Relaxed surfaces of CaVO2 (R-3m)

Miller indices refer to the conventional cell with roughly a = 3.3 Å, c = 15.4 Å. A slab's termination, or an adsorbate's site, needn't be the most stable one. Unless it was free, the lattice is the bulk crystal's, which may come from another functional.

A (10-14) slab with O added as an adsorbate (Ca8O17V8), relaxed in r2SCAN+U with the first 8 atoms held:
33
Lattice="6.3658 0 0 0 6.4388 0 0 0 21.961" pbc="T T F"
O 5.008 1.592 6.287
Ca 3.284 3.213 6.276
O 5.008 4.811 6.287
Ca 3.283 6.432 6.275
O 1.626 1.59 6.423
V 0.134 3.185 6.45
O 1.626 4.809 6.424
V 0.133 6.404 6.45
O 0.291 0.027 8.581
O 3.268 0.019 8.595
Ca 4.965 1.622 8.575
V 1.784 1.654 8.594
O 0.298 3.257 8.562
O 3.27 3.255 8.628
Ca 4.957 4.841 8.614
V 1.783 4.88 8.605
O 1.953 1.593 10.739
V 3.387 0.005 10.77
V 3.404 3.247 10.824
O 1.942 4.822 10.834
O 4.954 1.664 10.855
Ca 0.349 3.198 10.883
O 4.889 4.839 10.964
Ca 0.273 6.388 10.977
O 3.703 0.443 12.749
V 4.834 1.944 12.818
O 3.626 3.366 12.99
O 0.235 2.367 13.283
V 4.446 5.206 13.334
O 6.352 5.741 13.353
Ca 1.552 4.122 13.693
Ca 1.764 0.708 13.831
O 3.039 5.411 14.614

A (10-14) slab with O added as an adsorbate (Ca8O17V8), relaxed in r2SCAN+U with the first 8 atoms held:
33
Lattice="6.3658 0 0 0 6.4388 0 0 0 21.961" pbc="T T F"
O 5.008 1.592 6.287
Ca 3.284 3.213 6.276
O 5.008 4.811 6.287
Ca 3.283 6.432 6.275
O 1.626 1.59 6.423
V 0.134 3.185 6.45
O 1.626 4.809 6.424
V 0.133 6.404 6.45
O 0.294 0.027 8.581
O 3.267 0.013 8.599
Ca 4.961 1.618 8.576
V 1.787 1.652 8.591
O 0.297 3.257 8.556
O 3.27 3.257 8.627
Ca 4.956 4.846 8.615
V 1.782 4.88 8.611
O 1.961 1.595 10.723
V 3.39 0.008 10.785
V 3.421 3.242 10.825
O 4.952 1.652 10.865
Ca 0.337 3.184 10.855
O 1.939 4.812 10.887
O 4.899 4.841 10.958
Ca 0.278 6.396 10.993
O 3.686 0.46 12.769
V 4.861 1.935 12.838
O 3.681 3.374 12.982
O 0.266 2.401 13.257
V 4.458 5.223 13.352
O 6.348 5.804 13.353
Ca 1.591 4.18 13.507
Ca 1.767 0.736 13.91
O 3.033 5.393 14.611

A (10-14) slab with O added as an adsorbate (Ca8O17V8), relaxed in r2SCAN+U with the first 8 atoms held:
33
Lattice="6.3658 0 0 0 6.4388 0 0 0 21.961" pbc="T T F"
O 5.008 1.592 6.287
Ca 3.284 3.213 6.276
O 5.008 4.811 6.287
Ca 3.283 6.432 6.275
O 1.626 1.59 6.423
V 0.134 3.185 6.45
O 1.626 4.809 6.424
V 0.133 6.404 6.45
O 0.292 0.032 8.551
Ca 4.966 1.631 8.592
V 1.788 1.653 8.616
O 3.271 3.237 8.605
O 0.3 3.254 8.573
Ca 4.957 4.83 8.601
V 1.788 4.879 8.577
O 3.282 0.035 8.681
O 1.995 4.882 10.699
O 1.929 1.56 10.823
V 3.361 3.181 10.847
O 4.832 1.526 10.88
O 4.872 4.796 10.918
Ca 0.281 6.422 10.921
V 3.351 6.38 10.88
Ca 0.333 3.231 10.961
O 3.459 6.327 12.769
V 4.834 1.591 12.975
O 3.475 3.335 12.982
V 4.887 4.773 12.964
O 6.172 6.3 13.096
O 6.227 3.315 13.201
Ca 1.747 1.718 13.613
Ca 1.697 5.155 14.115
O 2 0.423 15.135

A (10-14) slab with O added as an adsorbate (Ca8O17V8), relaxed in r2SCAN+U with the first 8 atoms held:
33
Lattice="6.3658 0 0 0 6.4388 0 0 0 21.961" pbc="T T F"
O 5.008 1.592 6.287
Ca 3.284 3.213 6.276
O 5.008 4.811 6.287
Ca 3.283 6.432 6.275
O 1.626 1.59 6.423
V 0.134 3.185 6.45
O 1.626 4.809 6.424
V 0.133 6.404 6.45
O 0.301 0.02 8.534
O 3.264 0.018 8.622
Ca 4.947 1.618 8.572
V 1.786 1.66 8.602
O 3.274 3.249 8.631
O 0.289 3.259 8.566
Ca 4.941 4.84 8.62
V 1.789 4.858 8.618
Ca 0.296 0.016 10.819
V 3.418 0.001 10.837
O 1.933 1.599 10.813
O 4.925 1.577 10.816
V 3.426 3.145 10.848
Ca 0.214 3.191 10.914
O 1.945 4.778 10.856
O 4.928 4.869 11.103
O 3.407 3.01 12.971
O 3.424 6.377 12.963
V 5.036 5.509 13.139
O 0.338 6.285 13.139
Ca 1.881 1.44 13.219
O 0.367 3.06 13.265
Ca 1.961 4.71 13.279
V 5.008 3.061 13.773
O 4.765 4.567 14.719

A (10-14) slab with O added as an adsorbate (Ca8O17V8, net moment 2 μB), relaxed in r2SCAN+U with the first 8 atoms held:
33
Lattice="6.3658 0 0 0 6.4388 0 0 0 21.961" pbc="T T F"
O 5.008 1.592 6.287
Ca 3.284 3.213 6.276
O 5.008 4.811 6.287
Ca 3.283 6.432 6.275
O 1.626 1.59 6.423
V 0.134 3.185 6.45
O 1.626 4.809 6.424
V 0.133 6.404 6.45
O 0.296 0.027 8.543
O 0.296 3.248 8.542
O 3.266 0.024 8.621
Ca 4.943 1.617 8.596
V 1.791 1.65 8.603
O 3.268 3.243 8.63
Ca 4.941 4.835 8.599
V 1.792 4.869 8.603
O 1.952 4.806 10.847
V 3.432 6.388 10.845
O 1.946 1.592 10.855
O 4.927 1.587 10.92
Ca 0.265 3.229 10.854
V 3.443 3.206 10.87
O 4.936 4.811 10.949
Ca 0.263 6.414 10.856
V 5.062 1.625 13.011
O 3.61 3.255 13.006
O 3.621 6.406 12.981
O 0.149 3.289 13.135
O 0.15 6.377 13.136
Ca 1.93 1.605 13.165
Ca 1.93 4.826 13.252
V 5.049 4.838 13.349
O 4.848 4.837 14.93
